Relaxed structures: Sr3Si5

In Sr3Si5, every Sr atom was replaced by Ca or Ba. Each began in the structure of Sr3Si5, and the atoms and the lattice relaxed within its symmetry.

Sr3Si5 (P-62m), relaxed in PBEsol (our DFT code):
{"group": "P-62m", "cell": {"a": 7.116, "c": 4.472}, "sites": [["Si", "2d", "1/3", "2/3", 0.5], ["Si", "3g", 0, 0.6655, 0.5], ["Sr", "3f", 0, 0.3292, 0]]}

Sr3Si5 (P-62m), relaxed in LDA (VASP):
{"group": "P-62m", "cell": {"a": 7.067, "c": 4.426}, "sites": [["Si", "2d", "1/3", "2/3", 0.5], ["Si", "3g", 0, 0.6667, 0.5], ["Sr", "3f", 0, 0.3288, 0]]}

Sr3Si5 (P-62m), relaxed in mBEEF (VASP):
{"group": "P-62m", "cell": {"a": 7.186, "c": 4.573}, "sites": [["Si", "2d", "1/3", "2/3", 0.5], ["Si", "3g", 0, 0.6563, 0.5], ["Sr", "3f", 0, 0.3285, 0]]}

Sr3Si5 (P-62m), relaxed in r2SCAN+D3(BJ) (GPAW):
{"group": "P-62m", "cell": {"a": 7.158, "c": 4.52}, "sites": [["Si", "2d", "1/3", "2/3", 0.5], ["Si", "3g", 0, 0.6614, 0.5], ["Sr", "3f", 0, 0.3277, 0]]}

Sr3Si5 (P-62m), relaxed in HSE06 (our DFT code):
{"group": "P-62m", "cell": {"a": 7.17, "c": 4.553}, "sites": [["Si", "2d", "1/3", "2/3", 0.5], ["Si", "3g", 0, 0.6606, 0.5], ["Sr", "3f", 0, 0.3292, 0]]}

Ca3Si5 (P-62m), relaxed in PBEsol (our DFT code):
{"group": "P-62m", "cell": {"a": 6.836, "c": 4.235}, "sites": [["Ca", "3f", 0, 0.3393, 0], ["Si", "2d", "1/3", "2/3", 0.5], ["Si", "3g", 0, 0.6893, 0.5]]}

Ca3Si5 (P-62m), relaxed in LDA (VASP):
{"group": "P-62m", "cell": {"a": 6.772, "c": 4.191}, "sites": [["Ca", "3f", 0, 0.3404, 0], ["Si", "2d", "1/3", "2/3", 0.5], ["Si", "3g", 0, 0.6923, 0.5]]}

Ca3Si5 (P-62m), relaxed in mBEEF (VASP):
{"group": "P-62m", "cell": {"a": 6.954, "c": 4.33}, "sites": [["Ca", "3f", 0, 0.3328, 0], ["Si", "2d", "1/3", "2/3", 0.5], ["Si", "3g", 0, 0.6708, 0.5]]}

Ca3Si5 (P-62m), relaxed in r2SCAN+D3(BJ) (GPAW):
{"group": "P-62m", "cell": {"a": 6.901, "c": 4.261}, "sites": [["Ca", "3f", 0, 0.3345, 0], ["Si", "2d", "1/3", "2/3", 0.5], ["Si", "3g", 0, 0.6791, 0.5]]}

Ca3Si5 (P-62m), relaxed in HSE06 (our DFT code):
{"group": "P-62m", "cell": {"a": 6.93, "c": 4.288}, "sites": [["Ca", "3f", 0, 0.3345, 0], ["Si", "2d", "1/3", "2/3", 0.5], ["Si", "3g", 0, 0.6783, 0.5]]}

Ba3Si5 (P-62m), relaxed in PBEsol (our DFT code):
{"group": "P-62m", "cell": {"a": 7.325, "c": 4.718}, "sites": [["Ba", "3f", 0, 0.3169, 0], ["Si", "2d", "1/3", "2/3", 0.5], ["Si", "3g", 0, 0.6475, 0.5]]}

Ba3Si5 (P-62m), relaxed in LDA (VASP):
{"group": "P-62m", "cell": {"a": 7.275, "c": 4.672}, "sites": [["Ba", "3f", 0, 0.3149, 0], ["Si", "2d", "1/3", "2/3", 0.5], ["Si", "3g", 0, 0.6479, 0.5]]}

Ba3Si5 (P-62m), relaxed in mBEEF (VASP):
{"group": "P-62m", "cell": {"a": 7.382, "c": 4.849}, "sites": [["Ba", "3f", 0, 0.3206, 0], ["Si", "2d", "1/3", "2/3", 0.5], ["Si", "3g", 0, 0.6421, 0.5]]}

Ba3Si5 (P-62m), relaxed in r2SCAN+D3(BJ) (GPAW):
{"group": "P-62m", "cell": {"a": 7.378, "c": 4.809}, "sites": [["Ba", "3f", 0, 0.3169, 0], ["Si", "2d", "1/3", "2/3", 0.5], ["Si", "3g", 0, 0.6448, 0.5]]}

Ba3Si5 (P-62m), relaxed in HSE06 (our DFT code):
{"group": "P-62m", "cell": {"a": 7.377, "c": 4.813}, "sites": [["Ba", "3f", 0, 0.3187, 0], ["Si", "2d", "1/3", "2/3", 0.5], ["Si", "3g", 0, 0.645, 0.5]]}

Ba3Si5 (P-62m), held on the lattice of Sr3Si5, relaxed in r2SCAN (our DFT code):
{"group": "P-62m", "cell": {"a": 7.192, "c": 4.548}, "sites": [["Ba", "3f", 0, 0.3063, 0], ["Si", "2d", "1/3", "2/3", 0.5], ["Si", "3g", 0, 0.6454, 0.5]]}

Ba3Si5 (P-62m), held on the lattice of Sr3Si5, relaxed in PBEsol (our DFT code):
{"group": "P-62m", "cell": {"a": 7.116, "c": 4.472}, "sites": [["Ba", "3f", 0, 0.3067, 0], ["Si", "2d", "1/3", "2/3", 0.5], ["Si", "3g", 0, 0.6501, 0.5]]}

Ba3Si5 (P-62m), held on the lattice of Sr3Si5, relaxed in LDA (VASP):
{"group": "P-62m", "cell": {"a": 7.066, "c": 4.427}, "sites": [["Ba", "3f", 0, 0.3043, 0], ["Si", "2d", "1/3", "2/3", 0.5], ["Si", "3g", 0, 0.65, 0.5]]}

Ba3Si5 (P-62m), held on the lattice of Sr3Si5, relaxed in mBEEF (VASP):
{"group": "P-62m", "cell": {"a": 7.186, "c": 4.572}, "sites": [["Ba", "3f", 0, 0.3097, 0], ["Si", "2d", "1/3", "2/3", 0.5], ["Si", "3g", 0, 0.6442, 0.5]]}

Ba3Si5 (P-62m), held on the lattice of Sr3Si5, relaxed in r2SCAN+D3(BJ) (GPAW):
{"group": "P-62m", "cell": {"a": 7.158, "c": 4.52}, "sites": [["Ba", "3f", 0, 0.3055, 0], ["Si", "2d", "1/3", "2/3", 0.5], ["Si", "3g", 0, 0.6464, 0.5]]}

Ba3Si5 (P-62m), held on the lattice of Sr3Si5, relaxed in HSE06 (our DFT code):
{"group": "P-62m", "cell": {"a": 7.17, "c": 4.553}, "sites": [["Ba", "3f", 0, 0.3089, 0], ["Si", "2d", "1/3", "2/3", 0.5], ["Si", "3g", 0, 0.6477, 0.5]]}
